Relaxed structures: I4/mcm Ta2Si(101) on Ama2 Sr2SnS4(010)

6 cells of Ta2Si(101) on 2 of Sr2SnS4(010), with [31-3] along [101]; the film is strained by +2.7% and −3.5% in the plane and +0.5% along its normal. The learned potential PET-MAD placed the film on the substrate, for up to three pairs of terminations. DFT then relaxed up to 6 Å on each side of the interface, with the rest of the substrate held and the rest of the film rigid, and the same atoms of each slab alone.

The interface (64 S, 36 Si, 16 Sn, 32 Sr and 72 Ta atoms), relaxed in r2SCAN+rVV10:
220
Lattice="7.2748 9.9942 0 -7.2748 9.9942 0 0 0 44.8" pbc="T T F"
Sr -7.066 10.104 6.736
Sr 0.208 10.104 6.736
S 1.167 7.399 6.782
S 1.167 17.393 6.782
S -1.4 2.491 6.852
S -1.4 12.485 6.852
Sr -3.578 7.238 8.262
Sr 3.696 7.238 8.262
Sn -3.173 12.496 8.428
Sn 4.101 12.496 8.428
S 2.704 4.449 8.488
S -4.823 10.707 8.451
S 2.452 10.707 8.451
S 2.704 14.443 8.488
S -1.412 9.205 8.895
S 5.862 9.205 8.895
Sn 0.107 7.332 8.954
Sn 0.107 17.326 8.954
S -1.305 5.468 9.196
S -1.305 15.463 9.196
Sr 0.353 2.994 9.373
Sr 0.353 12.988 9.373
S 1.844 7.452 10.636
S -2.18 12.347 10.637
S 5.095 12.347 10.637
S 1.844 17.446 10.636
Sr -3.698 9.965 11.297
Sr 3.577 9.965 11.297
Sr -3.494 4.912 11.38
Sr -3.494 14.906 11.38
S -5.37 12.493 11.949
S 1.905 12.493 11.949
S -2.293 7.496 12.036
S 4.982 7.496 12.036
Sr 0.284 7.496 13.281
Sr 0.284 17.49 13.281
Sn 0.196 2.499 13.621
Sn 0.196 12.493 13.621
S -1.201 4.449 13.651
S -1.201 10.543 13.651
S 6.074 10.543 13.651
S -1.201 14.443 13.651
S 2.436 5.546 14.144
S -4.838 9.446 14.144
S 2.436 9.446 14.144
S 2.436 15.54 14.144
Sn -3.441 7.496 14.174
Sn 3.834 7.496 14.174
Sr -3.353 12.493 14.514
Sr 3.922 12.493 14.514
S 1.344 2.499 15.758
S -1.733 7.496 15.846
S 1.344 12.493 15.758
S -1.733 17.49 15.846
Sr -0.005 4.997 16.479
Sr -0.005 9.994 16.479
Sr 7.27 9.994 16.479
Sr -0.005 14.991 16.479
S -1.733 2.499 17.112
S -1.733 12.493 17.112
S 1.344 7.496 17.2
S 1.344 17.49 17.2
Sr -3.353 7.496 18.444
Sr 3.922 7.496 18.444
S 2.436 4.449 18.814
S -4.838 10.543 18.814
S 2.436 10.543 18.814
Sn -3.441 12.493 18.784
Sn 3.834 12.493 18.784
S 2.436 14.443 18.814
S -1.201 5.546 19.307
Sn 0.196 7.496 19.337
S -1.201 9.446 19.307
S 6.074 9.446 19.307
S -1.201 15.54 19.307
Sn 0.196 17.49 19.337
Sr 0.284 2.499 19.677
Sr 0.284 12.493 19.677
S -2.293 12.493 20.922
S 4.982 12.493 20.922
S -5.37 7.496 21.009
S 1.904 7.496 21.009
Sr -3.478 9.826 21.514
Sr 3.695 9.874 21.55
Sr 3.54 5.019 21.746
Sr 3.486 15.059 21.892
S -5.876 11.584 22.465
S 4.88 7.393 22.605
Sr -0.035 18.947 22.687
S 1.29 11.135 22.787
S -2.452 7.359 23.079
Sr 0.27 8.41 23.324
S 1.147 5.468 23.451
Sn -0.719 2.703 23.568
S 1.21 15.699 23.781
S 5.253 10.67 23.929
Sn -0.778 12.292 24.052
S -2.995 14.03 24.486
Sr -1.271 16.329 25.027
Sr -1.084 5.623 25.166
Sr -4.557 11.494 25.211
S -1.83 10.165 25.261
Sr 2.839 11.363 25.303
S 0.778 18.899 25.441
Sn 2.383 5.351 25.548
Sn -4.735 6.818 25.481
S 3.892 14.035 25.469
S 1.537 7.887 26.059
S 0.251 2.677 26.205
S 0.4 13.063 26.208
S 4.826 8.629 26.568
S -2.044 7.378 27.346
Ta -2.042 9.769 27.685
Ta 3.955 14.144 27.845
Ta 0.377 19.061 27.806
Ta 1.537 4.057 27.915
Ta 2.732 8.989 27.935
Ta -0.885 14.152 27.966
Si -4.509 10.152 28.136
Si -3.294 15.068 28.068
Si 1.621 15.191 28.112
Si -0.832 5.019 28.242
Si 5.242 10.129 28.153
Si 0.455 10.166 28.156
Ta -0.779 2.398 28.441
Ta -4.362 7.468 28.402
Ta 0.351 7.484 28.354
Ta 1.576 12.533 28.484
Ta -3.245 12.45 28.605
Ta 5.237 7.283 28.655
Ta -2.098 6.705 29.816
Ta 2.707 6.738 29.827
Ta -0.86 11.729 29.821
Ta 3.952 11.699 29.754
Ta 0.388 16.716 29.785
Ta -5.744 11.7 29.858
Si -2.042 3.992 30.125
Si -5.643 9.013 30.095
Si -0.828 9.047 30.06
Si 4.026 9.041 30.145
Si 2.789 4.056 30.16
Si 0.397 14.062 30.152
Ta 0.356 4.74 30.528
Ta 1.594 9.741 30.509
Ta 6.464 9.716 30.457
Ta -3.244 9.755 30.47
Ta -2.051 14.754 30.527
Ta 2.818 14.762 30.5
Ta -0.851 2.301 31.731
Ta -4.469 7.322 31.733
Ta 0.368 7.34 31.721
Ta 5.217 7.321 31.728
Ta -3.269 12.308 31.747
Ta 1.589 12.319 31.726
Si 1.582 3.06 32.117
Si -2.055 8.062 32.089
Si 2.8 8.067 32.115
Si -0.837 13.054 32.112
Si 4.006 13.053 32.088
Si 0.376 18.048 32.088
Ta -2.042 5.381 32.402
Ta 2.809 5.394 32.403
Ta -5.679 10.37 32.396
Ta -0.833 10.374 32.392
Ta 4.029 10.395 32.394
Ta 0.378 15.38 32.407
Ta 0.316 4.708 33.713
Ta -3.322 9.705 33.713
Ta 1.528 9.705 33.713
Ta 6.378 9.705 33.713
Ta -2.109 14.703 33.713
Ta 2.741 14.703 33.713
Si 0.368 2.024 34.047
Si -3.269 7.021 34.047
Si 1.581 7.021 34.047
Si -2.057 12.018 34.047
Si 2.793 12.018 34.047
Si -0.844 17.015 34.047
Ta -0.84 7.783 34.417
Ta 4.01 7.783 34.417
Ta -4.477 12.78 34.417
Ta 0.373 12.78 34.417
Ta 5.223 12.781 34.417
Ta 1.585 17.778 34.417
Ta -2.057 5.33 35.661
Ta 2.792 5.33 35.661
Ta -5.695 10.328 35.661
Ta -0.845 10.328 35.661
Ta 4.005 10.328 35.661
Ta 0.368 15.325 35.661
Si 0.35 6.045 35.962
Si -3.288 11.042 35.962
Si 1.562 11.042 35.962
Si 6.412 11.042 35.962
Si -2.075 16.039 35.962
Si 2.774 16.039 35.962
Ta 0.438 3.371 36.328
Ta -3.199 8.368 36.328
Ta 1.651 8.368 36.328
Ta -1.987 13.365 36.328
Ta 2.863 13.365 36.328
Ta -0.774 18.362 36.328
Ta -0.824 7.704 37.536
Ta 4.026 7.704 37.536
Ta -4.461 12.701 37.536
Ta 0.389 12.701 37.536
Ta 5.239 12.701 37.536
Ta 1.601 17.698 37.536
Ta 0.509 0.933 38.076
Si -0.752 5.008 38.118
Ta -3.128 5.931 38.076
Ta 1.722 5.931 38.076
Si -4.389 10.005 38.118
Si 0.461 10.005 38.118
Si 5.311 10.005 38.118
Ta -1.916 10.928 38.076
Ta 2.934 10.928 38.076
Si -3.177 15.002 38.118
Si 1.673 15.002 38.118
Ta -0.703 15.925 38.076

The strained slab of I4/mcm Ta2Si(101) alone (36 Si and 72 Ta atoms), relaxed in r2SCAN+rVV10:
108
Lattice="7.2748 9.9942 0 -7.2748 9.9942 0 0 0 24" pbc="T T F"
Si -0.813 5.095 6.937
Si -4.45 10.092 6.937
Si 0.399 10.092 6.937
Si 5.249 10.092 6.937
Si -3.238 15.089 6.937
Si 1.611 15.089 6.937
Ta 1.557 4.129 6.955
Ta -2.08 9.125 6.954
Ta 2.769 9.127 6.955
Ta -0.868 14.123 6.955
Ta 3.981 14.125 6.955
Ta 0.344 19.122 6.955
Ta -0.791 2.426 7.462
Ta -4.429 7.423 7.462
Ta 0.421 7.423 7.462
Ta 5.271 7.424 7.462
Ta -3.217 12.421 7.462
Ta 1.633 12.421 7.462
Ta -2.049 6.714 8.717
Ta 2.801 6.714 8.717
Ta -5.686 11.711 8.717
Ta -0.837 11.712 8.717
Ta 4.013 11.711 8.717
Ta 0.375 16.709 8.717
Si -1.974 4.025 9.088
Si 2.876 4.025 9.088
Si -5.611 9.022 9.088
Si -0.761 9.023 9.088
Si 4.089 9.023 9.088
Si 0.451 14.02 9.088
Ta 0.438 4.734 9.37
Ta -3.2 9.731 9.37
Ta 1.65 9.731 9.37
Ta 6.5 9.731 9.37
Ta -1.987 14.728 9.37
Ta 2.863 14.728 9.37
Ta -0.792 2.296 10.666
Ta -4.43 7.293 10.666
Ta 0.42 7.293 10.665
Ta 5.27 7.293 10.666
Ta -3.217 12.29 10.665
Ta 1.632 12.29 10.665
Si 1.63 3.064 11.016
Si -2.008 8.061 11.016
Si 2.842 8.061 11.016
Si -0.795 13.058 11.016
Si 4.054 13.058 11.016
Si 0.417 18.055 11.016
Ta -1.999 5.391 11.326
Ta 2.851 5.391 11.326
Ta -5.636 10.389 11.326
Ta -0.786 10.389 11.326
Ta 4.064 10.389 11.326
Ta 0.426 15.386 11.326
Ta 0.365 4.715 12.637
Ta -3.272 9.712 12.637
Ta 1.578 9.712 12.637
Ta 6.428 9.712 12.637
Ta -2.06 14.71 12.637
Ta 2.79 14.71 12.637
Si 0.418 2.031 12.972
Si -3.22 7.028 12.972
Si 1.63 7.028 12.972
Si -2.007 12.025 12.972
Si 2.843 12.025 12.972
Si -0.795 17.022 12.972
Ta -2.003 2.793 13.341
Ta -5.64 7.79 13.341
Ta -0.79 7.79 13.341
Ta 4.06 7.79 13.341
Ta -4.428 12.787 13.341
Ta 0.422 12.787 13.341
Ta -2.008 5.337 14.585
Ta 2.842 5.337 14.585
Ta -5.645 10.335 14.585
Ta -0.795 10.334 14.585
Ta 4.054 10.335 14.585
Ta 0.417 15.332 14.585
Si 0.399 6.052 14.886
Si -3.239 11.049 14.886
Si 1.611 11.049 14.886
Si 6.461 11.049 14.886
Si -2.026 16.046 14.886
Si 2.824 16.046 14.886
Ta 0.488 3.378 15.252
Ta -3.15 8.375 15.252
Ta 1.7 8.375 15.252
Ta -1.937 13.372 15.252
Ta 2.913 13.372 15.252
Ta -0.725 18.369 15.252
Ta -0.774 7.711 16.46
Ta 4.076 7.711 16.46
Ta -4.412 12.708 16.46
Ta 0.438 12.708 16.46
Ta 5.288 12.708 16.46
Ta 1.651 17.705 16.46
Ta 0.559 0.94 17.001
Si -0.702 5.015 17.042
Ta -3.079 5.938 17.001
Ta 1.771 5.938 17.001
Si -4.34 10.012 17.042
Si 0.51 10.012 17.042
Si 5.36 10.012 17.042
Ta -1.866 10.935 17.001
Ta 2.984 10.935 17.001
Si -3.127 15.009 17.042
Si 1.722 15.009 17.042
Ta -0.654 15.932 17.001
